Relaxed structures from a DFT study of the gas-phase reaction CH3CH2SH + Si(O)(OSiH3)2 → Si(OH)(OSiH3)2(SCH2CH3); second reactant: a molecular model of a silanone, surface modeled: silica

They can include metastable forms and fragments. Learned potentials proposed many of the starting structures.

A free molecule (2 C, 12 H, 3 O, 1 S and 3 Si atoms, singlet), relaxed in ωB97X-D3(BJ):
21
pbc="F F F"
C 1.332 1.587 0.929
H 0.973 1.35 -0.084
H 2.34 2.024 0.834
H 0.662 2.349 1.354
C 1.375 0.345 1.809
H 1.764 0.589 2.809
H 2.028 -0.428 1.382
S -0.26 -0.399 2.124
Si -0.745 -1.109 0.199
O -1.886 -2.264 0.369
H -1.709 -2.96 1.01
O -1.383 0.028 -0.774
Si -2.463 1.251 -0.545
H -1.734 2.502 -0.216
H -3.214 1.437 -1.809
H -3.398 0.917 0.557
O 0.605 -1.646 -0.531
Si 1.268 -1.436 -2.024
H 1.639 -0.012 -2.221
H 2.489 -2.275 -2.088
H 0.316 -1.85 -3.084

The reactants' complex (2 C, 12 H, 3 O, 1 S and 3 Si atoms, singlet), relaxed in ωB97X-D3(BJ):
21
pbc="F F F"
C 0.722 -0.448 -2.632
H 0.734 0.081 -3.597
H 1.336 0.132 -1.928
H 1.181 -1.439 -2.778
C -0.712 -0.551 -2.135
H -1.12 0.442 -1.903
H -1.357 -1.094 -2.84
S -0.733 -1.484 -0.575
H -2.035 -1.332 -0.275
O -0.423 1.517 0.118
Si -0.055 0.24 0.874
O -0.908 -0.271 2.169
Si -2.411 0.236 2.623
H -2.81 -0.569 3.803
H -3.372 -0.031 1.514
H -2.427 1.677 2.959
O 1.487 -0.222 1.109
Si 2.9 0.607 0.915
H 2.888 1.858 1.71
H 3.993 -0.278 1.386
H 3.121 0.93 -0.518
